Relaxed structures from a DFT study of a stack of HfO2/SiO2 on Si0.5Ge0.5(001) strained to Si

They can include metastable forms and reference structures, such as a clean host or a free molecule. Learned potentials proposed many of the starting structures, and made any amorphous part.

A periodic cell (Ge40H4Hf33O130Si82), relaxed in r2SCAN:
289
Lattice="10.8885 0 0 0 10.8885 0 1.0953 -0.3708 38.3968" pbc="T T T"
O 2.845 2.742 0.006
O 8.309 8.119 0.054
Si 9.46 9.264 0.143
Si 4.033 3.853 0.165
Si 1.969 7.046 0.244
Si 4.034 9.431 0.233
Si 1.593 1.733 0.271
Si 7.211 6.96 0.348
Si 7.484 1.801 0.429
Si 9.116 3.611 0.439
Si 0.201 8.1 1.442
Si 2.829 0.085 1.498
Si 5.644 2.742 1.545
Ge 5.6 8.217 1.535
Si 8.475 0.037 1.573
Si 3.025 5.482 1.58
Ge 0.07 2.789 1.679
Si 8.306 5.404 1.683
Si 4.25 1.374 2.914
Si 9.759 6.784 2.941
Ge 1.538 9.509 2.889
Ge 7.013 9.595 2.946
Ge 1.549 4.19 2.982
Ge 4.314 6.833 3.034
Ge 9.748 1.312 3.113
Ge 6.926 4.083 3.068
Si 5.581 0.018 4.348
Si 2.913 2.739 4.309
Si 8.382 8.164 4.299
Si 8.355 2.728 4.423
Si 0.167 5.485 4.412
Si 2.919 8.217 4.36
Ge 5.631 5.478 4.501
Ge 0.254 10.833 4.456
Ge 1.611 1.404 5.809
Ge 6.975 1.352 5.765
Ge 4.186 4.084 5.804
Si 9.719 4.092 5.795
Ge 1.568 6.841 5.764
Ge 7.064 6.87 5.829
Si 4.269 9.547 5.779
Ge 9.671 9.497 5.795
Si 2.95 0.016 7.197
Si 8.351 0.02 7.177
Ge 5.614 2.733 7.19
Si 11.056 2.728 7.19
Si 8.393 5.447 7.202
Si 2.898 5.497 7.2
Si 5.614 8.194 7.194
Ge 11.071 8.159 7.218
Ge 4.266 1.379 8.638
Si 9.695 1.361 8.571
Ge 1.552 4.109 8.576
Ge 6.996 4.111 8.606
Si 4.272 6.814 8.586
Ge 7.019 9.539 8.589
Ge 1.566 9.559 8.607
Ge 9.696 6.802 8.653
Ge 5.677 0.024 10.04
Si 11.003 -0.015 9.969
Si 8.343 2.699 9.974
Si 2.944 2.809 9.997
Si 5.596 5.454 9.997
Si 2.946 8.174 9.978
Si 8.357 8.199 10.037
Ge 11.081 5.437 10.062
Ge 1.546 1.373 11.241
Ge 9.624 4.067 11.413
Ge 6.972 6.808 11.394
Ge 1.592 6.855 11.428
Ge 4.299 9.517 11.413
Si 9.685 9.544 11.448
Ge 7.037 1.392 11.502
Si 4.299 4.118 11.451
Si 2.924 0.088 12.649
Ge 11.046 2.641 12.711
Si 2.975 5.513 12.824
Si 8.302 5.467 12.822
Si 11.057 8.19 12.806
Si 8.338 -0.048 12.918
Si 5.623 2.748 12.88
Ge 5.668 8.173 12.913
Ge 1.552 4.077 14.021
Ge 1.617 9.611 14.043
Si 4.244 1.315 14.158
Si 9.694 6.822 14.167
Ge 9.745 1.288 14.262
Ge 6.966 4.123 14.318
Ge 4.207 6.879 14.381
Ge 7.031 9.524 14.479
Si 2.64 2.512 15.375
Si 10.899 5.224 15.354
Si 0.545 0.192 15.521
Si 8.702 2.98 15.499
Si 3.266 8.791 15.534
Si 5.054 10.441 15.52
Si 5.842 5.772 15.657
Si 8.26 7.833 15.77
O 1.567 1.402 15.925
O 9.816 4.11 15.957
O 7.054 6.78 16.081
H 0.761 5.873 16.45
O 3.1 3.301 16.722
O 8.168 2.215 16.838
H 5.293 0.035 16.911
O 11.21 10.274 16.934
O 2.499 8.684 17.01
O 5.129 5.419 17.075
O 8.952 8.063 17.251
Si 1.298 9.369 17.883
Si 7.877 2.724 18.346
Si 2.616 3.365 18.267
O 6.497 3.564 18.254
O 10.055 5.9 18.327
O 1.092 3.967 18.376
Si 5.325 4.653 18.474
Si 9.812 7.491 18.515
O 11.248 8.236 18.553
O 9.256 3.459 18.825
O 2.698 1.881 18.882
O 3.838 4.198 18.966
Si 10.534 4.481 18.971
O 1.981 10.248 19.057
O 7.472 1.5 19.294
O 5.946 5.588 19.642
Si 2.094 0.763 19.863
O 9.025 7.743 19.944
O 0.596 1.294 20.228
O 6.694 10.074 20.312
O 10.767 4.724 20.542
Si 7.559 0.549 20.584
O 9.157 0.264 20.765
Si 6.415 5.192 21.144
O 2.965 0.597 21.208
Si 10.415 1.041 21.387
O 7.863 4.535 21.397
Si 9.228 7.996 21.54
Hf 6.029 8.805 21.645
O 5.318 4.154 21.777
O 6.416 6.665 21.847
O 10.404 8.952 21.898
O 7.106 1.215 21.977
O 3.289 5.761 21.993
O 10.056 2.423 22.233
Hf 9.751 4.471 22.151
O 4.177 8.236 22.208
O 9.351 6.584 22.395
O 7.893 8.578 22.377
O 2.88 3.149 22.504
Si 3.921 4.369 22.528
O 1.58 7.695 22.479
O 11.064 0.282 22.667
Si 3.045 7.188 22.698
O 5.422 10.283 22.906
Hf 3.178 1.039 23.123
Hf 0.72 9.235 23.447
O 11.323 4.82 23.471
O 2.611 9.959 23.615
Hf 7.617 6.645 23.661
Hf 6.608 0.855 23.866
O 4.933 1.965 23.914
O 1.615 1.815 24.062
O 6.502 5.017 24.147
O 3.87 4.607 24.184
Hf 10.462 1.542 24.289
O 8.436 1.987 24.336
O 8.891 4.872 24.275
O 3.379 7.213 24.373
O 5.913 7.625 24.367
Hf 1.874 3.831 24.501
Hf 4.467 9.199 24.454
O 11.493 7.831 24.985
Hf 10.461 6.035 25.063
O 8.765 7.459 25.115
O 10.663 10.602 25.062
O 6.249 10.153 25.221
Hf 7.534 3.613 25.339
Hf 5.072 5.931 25.311
O 3.744 0.341 25.383
O 11.027 3.079 25.586
O 1.411 5.484 25.794
O 6.611 1.677 25.876
Hf 4.573 2.204 26.051
O 2.746 3.012 26.226
O 5.619 4.017 26.256
Hf 2.186 7.321 26.337
O 3.745 8.777 26.357
O 6.732 6.276 26.649
O 3.791 6.029 26.834
O 9.82 5.998 26.936
O 8.631 9.772 26.851
Hf 6.847 -0.242 27.087
Hf 8.329 7.59 27.111
Hf 10.551 10.422 27.116
O 1.484 0.778 27.174
O 8.027 3.76 27.232
O 1.31 9.121 27.195
Hf 3.048 10.477 27.231
O 9.953 1.455 27.358
Hf 0.968 2.717 27.484
O 4.721 0.89 27.678
O 6.524 8.817 27.883
Hf 6.539 4.917 28.217
O 10.002 7.947 28.347
O 1.973 6.905 28.397
O 7.296 1.135 28.519
O 10.419 3.916 28.528
O 2.271 3.793 28.644
Hf 8.906 2.497 28.704
O 4.935 3.667 28.776
Hf 3.407 5.474 28.818
O 8.052 6.174 28.874
Hf 9.984 5.856 29.079
O 5.254 6.388 29.173
O 2.799 9.723 29.193
O 10.649 10.336 29.2
Hf 0.862 8.513 29.305
Hf 5.628 1.882 29.531
O 0.954 1.869 29.671
O 7.328 3.472 29.729
Hf 5.795 8.327 29.714
O 5.44 10.485 29.985
O 3.759 1.508 30.221
O 11.097 6.938 30.441
Hf 2.386 2.97 30.525
O 9.308 1.883 30.598
O 2.937 5.114 30.705
O 7.41 8.201 30.694
Hf 3.637 10.363 30.844
Hf 10.928 0.492 30.91
O 9.564 4.669 31.06
O 4.431 8.469 31.211
O 0.945 9.362 31.214
O 5.877 2.51 31.564
Hf 7.957 3.245 31.72
O 1.975 0.859 31.925
O 1.083 3.691 31.973
Si 10.603 4.504 32.278
Si 7.738 8.403 32.263
O 3.527 3.381 32.396
O 7.103 4.929 32.402
O 9.198 7.842 32.53
Hf 11.19 7.87 32.47
O 9.907 0.094 32.6
O 2.419 7.214 32.584
O 7.488 9.951 32.631
Si 4.858 2.603 32.84
Hf 2.539 5.185 32.782
O 7.83 1.705 32.949
O 11.26 5.814 32.946
O 3.24 9.838 33.02
O 6.526 7.591 33.08
Si 8.433 0.246 33.243
O 4.289 1.118 33.209
Si 2.776 0.476 33.313
O 4.75 5.944 33.264
Hf 4.082 7.952 33.282
O 9.785 3.58 33.374
Si 6.4 5.938 33.416
O 5.462 3.323 34.175
O 11.218 8.72 34.262
O 1.949 0.776 34.63
O 2.464 5.196 34.744
O 7.207 5.839 34.831
O 8.285 0.064 34.866
Si 10.004 3.43 35.037
O 3.443 7.612 35.14
O 11.528 2.876 35.385
O 8.804 2.51 35.571
O 9.669 4.914 35.569
O 9.281 7.465 35.572
O 3.506 2.54 35.651
Si 5.133 2.797 35.702
Si 10.78 8.136 35.694
O 6.213 1.565 35.832
Si 1.977 1.951 35.758
Si 8.515 6.052 35.786
Si 2.467 6.449 35.764
Si 7.826 1.241 35.874
O 11.848 6.975 36.053
O 10.838 9.211 36.944
O 5.466 3.791 36.956
O 1.887 1.249 37.216
O 2.891 5.879 37.229
O 7.912 5.953 37.291
O 8.158 0.78 37.376
H 5.735 9.609 37.387
H 10.687 3.656 37.502
O 4.008 7.941 38.21

A periodic cell (Ge40H4Hf33O130Si82), relaxed in HSE06:
289
Lattice="10.8885 0 0 0 10.8885 0 1.0953 -0.3708 38.3968" pbc="T T T"
O 2.848 2.729 0.027
O 8.312 8.112 0.076
Si 4.031 3.841 0.176
Si 1.968 7.047 0.247
Si 9.461 9.255 0.152
Si 4.03 9.43 0.24
Si 1.598 1.72 0.282
Si 7.477 1.794 0.445
Si 7.211 6.958 0.356
Si 9.105 3.6 0.457
Si 0.2 8.092 1.448
Si 2.831 0.081 1.51
Ge 5.596 8.214 1.539
Si 8.472 0.028 1.577
Si 5.64 2.735 1.558
Si 3.02 5.476 1.578
Ge 0.067 2.781 1.681
Si 8.302 5.399 1.692
Si 4.249 1.368 2.923
Si 9.758 6.777 2.943
Ge 1.536 9.502 2.893
Ge 1.546 4.186 2.981
Ge 4.311 6.826 3.034
Ge 7.01 9.59 2.95
Ge 9.745 1.304 3.115
Ge 6.922 4.078 3.074
Si 2.909 2.734 4.308
Si 8.38 8.157 4.298
Si 5.578 0.012 4.351
Si 8.354 2.724 4.423
Si 0.163 5.477 4.413
Si 2.919 8.212 4.361
Ge 5.627 5.473 4.505
Ge 0.253 10.825 4.459
Ge 6.974 1.347 5.764
Ge 1.609 1.4 5.809
Ge 4.18 4.079 5.805
Si 9.716 4.086 5.794
Ge 1.565 6.835 5.762
Ge 7.063 6.866 5.83
Si 4.267 9.541 5.78
Ge 9.667 9.49 5.795
Si 2.95 0.011 7.194
Si 8.35 0.016 7.175
Ge 5.611 2.728 7.186
Si 11.052 2.724 7.188
Si 8.393 5.44 7.199
Si 2.896 5.495 7.199
Si 5.611 8.19 7.192
Ge 11.069 8.153 7.216
Ge 4.263 1.375 8.636
Si 9.692 1.358 8.568
Ge 1.549 4.105 8.572
Ge 6.994 4.105 8.602
Si 4.27 6.81 8.582
Ge 7.018 9.536 8.585
Ge 1.564 9.554 8.603
Ge 9.695 6.797 8.652
Ge 5.677 0.021 10.036
Si 10.999 -0.019 9.961
Si 8.342 2.693 9.969
Si 2.943 2.808 9.993
Si 5.592 5.45 9.989
Si 2.946 8.171 9.973
Si 8.355 8.196 10.031
Ge 11.081 5.432 10.06
Ge 1.543 1.369 11.232
Si 4.296 4.117 11.443
Ge 9.621 4.064 11.409
Ge 6.968 6.806 11.384
Ge 1.592 6.854 11.424
Ge 4.299 9.513 11.409
Si 9.684 9.541 11.439
Ge 7.035 1.389 11.499
Si 2.924 0.088 12.639
Ge 11.043 2.634 12.703
Si 2.979 5.513 12.816
Si 8.299 5.468 12.81
Si 11.052 8.188 12.796
Si 8.338 -0.055 12.909
Si 5.618 2.748 12.87
Ge 5.668 8.169 12.907
Ge 1.552 4.075 14.005
Ge 1.616 9.608 14.03
Si 4.241 1.314 14.147
Si 9.688 6.821 14.154
Ge 9.742 1.282 14.254
Ge 6.962 4.124 14.302
Ge 4.209 6.878 14.377
Ge 7.032 9.518 14.47
Si 10.891 5.22 15.332
Si 2.637 2.511 15.364
Si 0.548 0.191 15.509
Si 8.695 2.979 15.483
Si 3.269 8.794 15.519
Si 5.055 10.44 15.5
Si 5.849 5.772 15.652
Si 8.262 7.831 15.764
O 1.565 1.402 15.902
O 9.807 4.109 15.926
O 7.058 6.78 16.072
H 0.745 5.865 16.435
O 3.088 3.297 16.713
O 8.159 2.224 16.824
H 5.296 0.03 16.891
O 11.221 10.278 16.922
O 2.51 8.693 16.998
O 5.144 5.41 17.07
O 8.958 8.061 17.242
Si 1.31 9.376 17.869
Si 7.88 2.726 18.334
Si 2.61 3.369 18.256
O 6.492 3.552 18.26
O 10.069 5.911 18.326
O 1.093 3.98 18.373
Si 5.327 4.646 18.468
Si 9.823 7.5 18.506
O 11.257 8.244 18.534
O 9.253 3.475 18.799
O 2.683 1.891 18.877
O 3.837 4.197 18.948
Si 10.533 4.488 18.962
O 1.99 10.254 19.043
O 7.496 1.498 19.284
O 5.943 5.577 19.64
Si 2.089 0.765 19.852
O 9.046 7.757 19.937
O 0.588 1.276 20.223
O 6.691 10.081 20.3
O 10.751 4.712 20.535
Si 7.559 0.551 20.576
O 9.151 0.262 20.774
Si 6.404 5.192 21.145
O 2.96 0.611 21.195
Si 10.412 1.037 21.386
O 7.847 4.539 21.41
Si 9.227 7.992 21.536
Hf 6.025 8.804 21.626
O 5.304 4.164 21.78
O 6.402 6.665 21.84
O 10.392 8.945 21.928
O 7.096 1.216 21.963
O 3.281 5.772 22.002
Hf 9.742 4.471 22.148
O 10.056 2.419 22.229
O 4.181 8.241 22.21
O 9.342 6.579 22.382
O 7.884 8.564 22.357
O 2.874 3.164 22.512
Si 3.912 4.382 22.534
O 1.587 7.714 22.481
O 11.062 0.283 22.666
Si 3.047 7.201 22.702
O 5.445 10.267 22.906
Hf 3.162 1.049 23.11
O 11.303 4.815 23.476
Hf 0.725 9.243 23.454
O 2.62 9.971 23.609
Hf 7.609 6.646 23.652
Hf 6.606 0.859 23.854
O 4.918 1.949 23.904
O 1.607 1.829 24.05
O 3.866 4.616 24.186
O 6.499 5.023 24.156
Hf 10.461 1.552 24.281
O 8.431 1.995 24.332
O 8.882 4.878 24.271
O 3.379 7.225 24.374
O 5.911 7.622 24.375
Hf 1.868 3.84 24.506
Hf 4.472 9.206 24.454
O 11.49 7.838 24.987
Hf 10.453 6.042 25.058
O 8.759 7.451 25.109
O 10.666 10.62 25.063
O 6.246 10.167 25.223
Hf 7.526 3.62 25.344
Hf 5.072 5.932 25.321
O 3.738 0.343 25.394
O 11.03 3.076 25.588
O 1.404 5.495 25.784
O 6.601 1.689 25.857
Hf 4.565 2.2 26.038
O 2.74 3.015 26.22
O 5.613 4.019 26.261
Hf 2.184 7.327 26.338
O 3.736 8.785 26.353
O 6.728 6.278 26.658
O 3.783 6.038 26.837
O 8.637 9.775 26.85
O 9.815 6.005 26.934
Hf 6.854 -0.237 27.084
Hf 8.331 7.589 27.11
Hf 10.556 10.435 27.117
O 1.485 0.781 27.184
O 8.014 3.762 27.239
O 1.309 9.128 27.201
Hf 3.048 10.479 27.239
O 9.958 1.463 27.371
Hf 0.965 2.718 27.488
O 4.721 0.905 27.675
O 6.535 8.83 27.89
Hf 6.54 4.925 28.226
O 10.004 7.941 28.349
O 1.97 6.908 28.394
O 7.29 1.147 28.51
O 10.415 3.921 28.529
O 2.271 3.792 28.646
Hf 8.902 2.505 28.708
O 4.938 3.685 28.796
Hf 3.407 5.476 28.819
O 8.054 6.181 28.873
Hf 9.986 5.864 29.075
O 5.247 6.403 29.173
O 2.8 9.724 29.201
O 10.652 10.334 29.197
Hf 0.86 8.516 29.305
Hf 5.626 1.889 29.531
O 0.953 1.874 29.685
O 7.328 3.471 29.738
Hf 5.801 8.339 29.719
O 5.436 10.49 29.976
O 3.762 1.514 30.225
O 11.094 6.942 30.44
Hf 2.388 2.976 30.528
O 9.298 1.876 30.595
O 2.927 5.111 30.703
O 7.41 8.218 30.704
Hf 3.641 10.372 30.849
Hf 10.924 0.49 30.91
O 9.573 4.651 31.083
O 4.445 8.487 31.222
O 0.93 9.361 31.213
O 5.885 2.501 31.574
Hf 7.96 3.243 31.728
O 1.977 0.849 31.927
O 1.097 3.691 31.987
Si 10.616 4.496 32.295
Si 7.747 8.41 32.269
O 3.542 3.392 32.388
O 7.109 4.924 32.421
O 9.205 7.848 32.526
Hf 11.193 7.867 32.473
O 9.912 0.1 32.603
O 2.432 7.217 32.587
O 7.5 9.954 32.648
Si 4.86 2.603 32.843
Hf 2.549 5.191 32.784
O 11.274 5.813 32.941
O 7.846 1.707 32.958
O 3.248 9.844 33.022
O 6.543 7.592 33.086
O 4.281 1.123 33.206
Si 8.444 0.249 33.252
Si 2.775 0.476 33.316
O 4.768 5.957 33.273
Hf 4.093 7.957 33.287
O 9.815 3.578 33.401
Si 6.415 5.943 33.426
O 5.453 3.312 34.184
O 11.214 8.71 34.269
O 1.95 0.778 34.631
O 2.477 5.211 34.743
O 7.22 5.847 34.84
O 8.296 0.067 34.874
Si 10.021 3.425 35.062
O 3.457 7.621 35.143
O 11.541 2.871 35.418
O 8.825 2.5 35.586
O 9.669 4.903 35.593
O 9.296 7.453 35.587
O 3.513 2.522 35.666
Si 5.137 2.784 35.71
Si 10.789 8.131 35.703
O 6.227 1.563 35.831
Si 1.986 1.937 35.773
Si 8.523 6.048 35.8
Si 2.483 6.459 35.765
Si 7.838 1.24 35.883
O 11.867 6.983 36.058
O 5.466 3.769 36.969
O 10.841 9.199 36.957
O 1.904 1.225 37.224
O 2.903 5.889 37.229
O 7.913 5.955 37.3
O 8.154 0.785 37.388
H 5.725 9.609 37.393
H 10.663 3.642 37.517
O 3.998 7.949 38.23
